Relaxed structures from a DFT study of BBB adsorbed on Al-terminated θ-CuAl2(001)

They can include metastable forms and reference structures, such as a clean host or a free molecule. Learned potentials proposed many of the starting structures, and made any amorphous part.

A slab (Al64B3Cu24), relaxed in rev-vdW-DF2 with the first 48 atoms held:
91
Lattice="12.0884 0 0 0 12.0884 0 0 0 22.5" pbc="T T F"
Al 3.979 0.957 6
Al 10.023 0.957 6
Al 0.957 2.065 6
Al 7.001 2.065 6
Al 5.088 3.979 6
Al 11.132 3.979 6
Al 2.065 5.088 6
Al 8.11 5.088 6
Al 3.979 7.001 6
Al 10.023 7.001 6
Al 0.957 8.11 6
Al 7.001 8.11 6
Al 5.088 10.023 6
Al 11.132 10.023 6
Al 2.065 11.132 6
Al 8.11 11.132 6
Cu 0 0 7.218
Cu 6.044 0 7.218
Cu 3.022 3.022 7.218
Cu 9.066 3.022 7.218
Cu 0 6.044 7.218
Cu 6.044 6.044 7.218
Cu 3.022 9.066 7.218
Cu 9.066 9.066 7.218
Al 2.065 0.957 8.435
Al 8.11 0.957 8.435
Al 5.088 2.065 8.435
Al 11.132 2.065 8.435
Al 0.957 3.979 8.435
Al 7.001 3.979 8.435
Al 3.979 5.088 8.435
Al 10.023 5.088 8.435
Al 2.065 7.001 8.435
Al 8.11 7.001 8.435
Al 5.088 8.11 8.435
Al 11.132 8.11 8.435
Al 0.957 10.023 8.435
Al 7.001 10.023 8.435
Al 3.979 11.132 8.435
Al 10.023 11.132 8.435
Cu 0 0 9.653
Cu 6.044 0 9.653
Cu 3.022 3.022 9.653
Cu 9.066 3.022 9.653
Cu 0 6.044 9.653
Cu 6.044 6.044 9.653
Cu 3.022 9.066 9.653
Cu 9.066 9.066 9.653
Al 8.159 5.128 10.722
Al 9.989 0.928 10.764
Al 3.993 0.954 10.823
Al 0.948 2.08 10.816
Al 5.123 3.898 10.794
Al 11.149 3.994 10.841
Al 2.076 5.089 10.796
Al 3.978 6.995 10.825
Al 10.027 7.041 10.812
Al 0.962 8.117 10.841
Al 7 8.088 10.837
Al 5.102 10.004 10.772
Al 2.071 11.139 10.815
Al 8.063 11.099 10.812
Al 7.052 2.002 10.924
Al 11.11 10.028 10.887
Cu 6.033 5.971 11.969
Cu 3.06 3.025 12.124
Cu 9.142 3.007 12.107
Cu 12.078 6.062 12.154
Cu 3.094 9 12.178
Cu 9.007 9.099 12.223
Cu 6.057 12.054 12.164
Cu 12.019 12.07 12.156
Al 9.871 5.304 13.028
Al 2.057 0.928 13.109
Al 11.228 2.134 13.094
Al 0.995 3.999 13.14
Al 7.224 4.085 13.052
Al 2.17 6.84 13.077
Al 11.172 8.188 13.132
Al 6.72 9.8 13.075
Al 0.988 9.998 13.13
Al 3.929 11.157 13.1
Al 9.581 11.531 13.088
Al 4.964 1.986 13.269
Al 4.038 4.957 13.341
Al 7.852 7.046 13.451
Al 4.981 7.774 13.527
Al 7.691 1.383 13.708
B 5.955 5.866 14.077
B 6.386 2.848 14.626
B 5.949 4.359 14.737

A slab (Al64B3Cu24), relaxed in rev-vdW-DF2 with the first 48 atoms held:
91
Lattice="12.0884 0 0 0 12.0884 0 0 0 22.5" pbc="T T F"
Al 3.979 0.957 6
Al 10.023 0.957 6
Al 0.957 2.065 6
Al 7.001 2.065 6
Al 5.088 3.979 6
Al 11.132 3.979 6
Al 2.065 5.088 6
Al 8.11 5.088 6
Al 3.979 7.001 6
Al 10.023 7.001 6
Al 0.957 8.11 6
Al 7.001 8.11 6
Al 5.088 10.023 6
Al 11.132 10.023 6
Al 2.065 11.132 6
Al 8.11 11.132 6
Cu 0 0 7.218
Cu 6.044 0 7.218
Cu 3.022 3.022 7.218
Cu 9.066 3.022 7.218
Cu 0 6.044 7.218
Cu 6.044 6.044 7.218
Cu 3.022 9.066 7.218
Cu 9.066 9.066 7.218
Al 2.065 0.957 8.435
Al 8.11 0.957 8.435
Al 5.088 2.065 8.435
Al 11.132 2.065 8.435
Al 0.957 3.979 8.435
Al 7.001 3.979 8.435
Al 3.979 5.088 8.435
Al 10.023 5.088 8.435
Al 2.065 7.001 8.435
Al 8.11 7.001 8.435
Al 5.088 8.11 8.435
Al 11.132 8.11 8.435
Al 0.957 10.023 8.435
Al 7.001 10.023 8.435
Al 3.979 11.132 8.435
Al 10.023 11.132 8.435
Cu 0 0 9.653
Cu 6.044 0 9.653
Cu 3.022 3.022 9.653
Cu 9.066 3.022 9.653
Cu 0 6.044 9.653
Cu 6.044 6.044 9.653
Cu 3.022 9.066 9.653
Cu 9.066 9.066 9.653
Al 3.969 0.964 10.82
Al 0.963 2.078 10.81
Al 6.986 2.073 10.807
Al 5.101 3.98 10.81
Al 11.145 3.984 10.78
Al 2.05 5.115 10.828
Al 8.1 5.072 10.847
Al 3.957 7.005 10.837
Al 9.994 6.98 10.8
Al 6.976 8.136 10.817
Al 11.179 10.012 10.821
Al 2.072 11.147 10.785
Al 8.136 11.172 10.807
Al 10.052 0.982 10.868
Al 1.004 8.088 10.857
Al 5.07 10.047 10.854
Cu 3.022 3.079 11.993
Cu 0.004 6.071 12.108
Cu 3.032 9.086 12.148
Cu 9.078 9.088 12.118
Cu 5.992 0.048 12.158
Cu 0.047 0.1 12.189
Cu 9.096 3.023 12.152
Cu 6.031 6.031 12.157
Al 8.113 0.938 13.121
Al 11.354 2.355 13.064
Al 6.908 3.824 13.071
Al 10.024 5.118 13.112
Al 3.945 5.187 13.113
Al 8.16 6.972 13.094
Al 5.155 8.175 13.111
Al 11.159 8.18 13.07
Al 6.992 10.039 13.105
Al 0.959 10.092 13.136
Al 10 11.196 13.096
Al 3.804 11.272 13.064
Al 2.014 1.148 13.445
Al 4.974 2.011 13.396
Al 1.145 4.225 13.437
Al 1.771 7.391 13.481
B 3.098 2.92 14.084
B 2.431 5.815 14.612
B 2.846 4.345 14.822

A slab (Al64B3Cu24), relaxed in rev-vdW-DF2 with the first 48 atoms held:
91
Lattice="12.0884 0 0 0 12.0884 0 0 0 22.5" pbc="T T F"
Al 3.979 0.957 6
Al 10.023 0.957 6
Al 0.957 2.065 6
Al 7.001 2.065 6
Al 5.088 3.979 6
Al 11.132 3.979 6
Al 2.065 5.088 6
Al 8.11 5.088 6
Al 3.979 7.001 6
Al 10.023 7.001 6
Al 0.957 8.11 6
Al 7.001 8.11 6
Al 5.088 10.023 6
Al 11.132 10.023 6
Al 2.065 11.132 6
Al 8.11 11.132 6
Cu 0 0 7.218
Cu 6.044 0 7.218
Cu 3.022 3.022 7.218
Cu 9.066 3.022 7.218
Cu 0 6.044 7.218
Cu 6.044 6.044 7.218
Cu 3.022 9.066 7.218
Cu 9.066 9.066 7.218
Al 2.065 0.957 8.435
Al 8.11 0.957 8.435
Al 5.088 2.065 8.435
Al 11.132 2.065 8.435
Al 0.957 3.979 8.435
Al 7.001 3.979 8.435
Al 3.979 5.088 8.435
Al 10.023 5.088 8.435
Al 2.065 7.001 8.435
Al 8.11 7.001 8.435
Al 5.088 8.11 8.435
Al 11.132 8.11 8.435
Al 0.957 10.023 8.435
Al 7.001 10.023 8.435
Al 3.979 11.132 8.435
Al 10.023 11.132 8.435
Cu 0 0 9.653
Cu 6.044 0 9.653
Cu 3.022 3.022 9.653
Cu 9.066 3.022 9.653
Cu 0 6.044 9.653
Cu 6.044 6.044 9.653
Cu 3.022 9.066 9.653
Cu 9.066 9.066 9.653
Al 0.961 2.08 10.739
Al 3.972 0.955 10.821
Al 10.024 0.977 10.819
Al 5.096 3.966 10.798
Al 2.051 5.073 10.826
Al 8.098 5.124 10.847
Al 3.963 6.958 10.81
Al 10.013 7.024 10.801
Al 0.922 8.117 10.826
Al 7.016 8.103 10.813
Al 5.11 10.014 10.83
Al 11.114 10.028 10.848
Al 2.077 11.146 10.83
Al 8.119 11.179 10.789
Al 6.988 2.073 10.853
Al 11.177 3.989 10.86
Cu 9.077 3.075 12.028
Cu 3 3.005 12.084
Cu 6.042 6.035 12.138
Cu 3.031 9.053 12.123
Cu 9.054 9.127 12.104
Cu 12.079 12.052 12.143
Cu 6.052 0.041 12.157
Cu 12.044 5.998 12.221
Al 11.425 2.068 13.011
Al 2.082 0.947 13.127
Al 5.044 2.103 13.103
Al 2.195 6.941 13.055
Al 5.138 8.179 13.084
Al 11.126 8.178 13.119
Al 0.939 9.963 13.122
Al 7.008 10.071 13.133
Al 3.924 11.179 13.104
Al 9.848 11.282 13.064
Al 4.114 4.954 13.222
Al 9.719 5.53 13.227
Al 7.864 7.297 13.311
Al 7.977 1.074 13.421
Al 6.872 4.005 13.393
B 11.46 4.219 13.405
Al 1.48 4.29 13.463
B 10.12 3.528 14.003
B 8.626 3.012 14.115

A slab (Al64B3Cu24), relaxed in rev-vdW-DF2 with the first 48 atoms held:
91
Lattice="12.0884 0 0 0 12.0884 0 0 0 22.5" pbc="T T F"
Al 3.979 0.957 6
Al 10.023 0.957 6
Al 0.957 2.065 6
Al 7.001 2.065 6
Al 5.088 3.979 6
Al 11.132 3.979 6
Al 2.065 5.088 6
Al 8.11 5.088 6
Al 3.979 7.001 6
Al 10.023 7.001 6
Al 0.957 8.11 6
Al 7.001 8.11 6
Al 5.088 10.023 6
Al 11.132 10.023 6
Al 2.065 11.132 6
Al 8.11 11.132 6
Cu 0 0 7.218
Cu 6.044 0 7.218
Cu 3.022 3.022 7.218
Cu 9.066 3.022 7.218
Cu 0 6.044 7.218
Cu 6.044 6.044 7.218
Cu 3.022 9.066 7.218
Cu 9.066 9.066 7.218
Al 2.065 0.957 8.435
Al 8.11 0.957 8.435
Al 5.088 2.065 8.435
Al 11.132 2.065 8.435
Al 0.957 3.979 8.435
Al 7.001 3.979 8.435
Al 3.979 5.088 8.435
Al 10.023 5.088 8.435
Al 2.065 7.001 8.435
Al 8.11 7.001 8.435
Al 5.088 8.11 8.435
Al 11.132 8.11 8.435
Al 0.957 10.023 8.435
Al 7.001 10.023 8.435
Al 3.979 11.132 8.435
Al 10.023 11.132 8.435
Cu 0 0 9.653
Cu 6.044 0 9.653
Cu 3.022 3.022 9.653
Cu 9.066 3.022 9.653
Cu 0 6.044 9.653
Cu 6.044 6.044 9.653
Cu 3.022 9.066 9.653
Cu 9.066 9.066 9.653
Al 3.937 6.95 10.721
Al 3.978 0.946 10.796
Al 10.014 0.95 10.814
Al 0.95 2.059 10.842
Al 6.986 2.074 10.816
Al 5.073 3.961 10.839
Al 2.025 5.082 10.813
Al 8.139 5.122 10.764
Al 10.056 7.048 10.813
Al 0.979 8.11 10.837
Al 5.169 9.988 10.794
Al 11.151 10.008 10.772
Al 2.072 11.132 10.824
Al 8.111 11.117 10.824
Al 11.126 3.999 10.886
Al 7.066 8.06 10.922
Cu 3.097 9.077 11.968
Cu 6.06 5.969 12.105
Cu 6.041 12.05 12.125
Cu 3.005 3.032 12.154
Cu 9.084 3.091 12.157
Cu 12.056 6.102 12.222
Cu 9.103 9.054 12.164
Cu 0.068 12.016 12.177
Al 3.767 5.239 13.029
Al 4.991 7.896 13.042
Al 2.228 0.85 13.078
Al 8.137 0.964 13.11
Al 5.069 2.027 13.141
Al 11.156 2.032 13.13
Al 0.877 3.938 13.132
Al 6.932 3.884 13.095
Al 9.624 5.529 13.088
Al 11.358 8.389 13.076
Al 9.999 11.183 13.1
Al 7.089 10.152 13.276
Al 4.11 11.069 13.345
Al 2.024 7.254 13.45
Al 1.295 10.129 13.525
Al 7.686 7.421 13.706
B 3.202 9.152 14.076
B 6.222 8.726 14.624
B 4.707 9.154 14.738

A slab (Al64B3Cu24), relaxed in rev-vdW-DF2 with the first 48 atoms held:
91
Lattice="12.0884 0 0 0 12.0884 0 0 0 22.5" pbc="T T F"
Al 3.979 0.957 6
Al 10.023 0.957 6
Al 0.957 2.065 6
Al 7.001 2.065 6
Al 5.088 3.979 6
Al 11.132 3.979 6
Al 2.065 5.088 6
Al 8.11 5.088 6
Al 3.979 7.001 6
Al 10.023 7.001 6
Al 0.957 8.11 6
Al 7.001 8.11 6
Al 5.088 10.023 6
Al 11.132 10.023 6
Al 2.065 11.132 6
Al 8.11 11.132 6
Cu 0 0 7.218
Cu 6.044 0 7.218
Cu 3.022 3.022 7.218
Cu 9.066 3.022 7.218
Cu 0 6.044 7.218
Cu 6.044 6.044 7.218
Cu 3.022 9.066 7.218
Cu 9.066 9.066 7.218
Al 2.065 0.957 8.435
Al 8.11 0.957 8.435
Al 5.088 2.065 8.435
Al 11.132 2.065 8.435
Al 0.957 3.979 8.435
Al 7.001 3.979 8.435
Al 3.979 5.088 8.435
Al 10.023 5.088 8.435
Al 2.065 7.001 8.435
Al 8.11 7.001 8.435
Al 5.088 8.11 8.435
Al 11.132 8.11 8.435
Al 0.957 10.023 8.435
Al 7.001 10.023 8.435
Al 3.979 11.132 8.435
Al 10.023 11.132 8.435
Cu 0 0 9.653
Cu 6.044 0 9.653
Cu 3.022 3.022 9.653
Cu 9.066 3.022 9.653
Cu 0 6.044 9.653
Cu 6.044 6.044 9.653
Cu 3.022 9.066 9.653
Cu 9.066 9.066 9.653
Al 3.952 0.94 10.811
Al 10.022 0.959 10.795
Al 0.949 2.064 10.818
Al 7 2.09 10.806
Al 5.096 3.98 10.818
Al 11.133 3.953 10.805
Al 2.094 5.105 10.811
Al 8.11 5.085 10.795
Al 10.006 6.967 10.8
Al 0.918 8.114 10.826
Al 7.005 8.103 10.763
Al 5.126 10.019 10.826
Al 11.127 10.03 10.764
Al 8.126 11.164 10.801
Al 3.973 7.042 10.901
Al 2.072 11.092 10.9
Cu 6.025 0.093 12.095
Cu 3.022 3.022 12.106
Cu 9.066 3.022 12.105
Cu 0.02 5.95 12.095
Cu 6.008 6.046 12.09
Cu 9.068 9.066 12.102
Cu 0.036 12.087 12.09
Cu 3.021 9.067 12.28
Al 2.104 0.932 13.13
Al 5.119 2.179 13.097
Al 0.925 3.864 13.097
Al 3.939 5.114 13.129
Al 5.55 8.361 13.056
Al 0.495 9.773 13.055
Al 8.167 1.056 13.151
Al 11.126 2.031 13.167
Al 7.007 4.013 13.166
Al 9.966 4.989 13.151
Al 2.054 6.931 13.154
Al 3.988 11.204 13.152
Al 8.016 6.806 13.266
Al 10.119 11.327 13.27
Al 10.844 7.461 13.392
Al 7.293 10.672 13.393
B 7.508 8.728 14.028
B 10.627 9.404 14.028
B 9.067 9.065 14.249
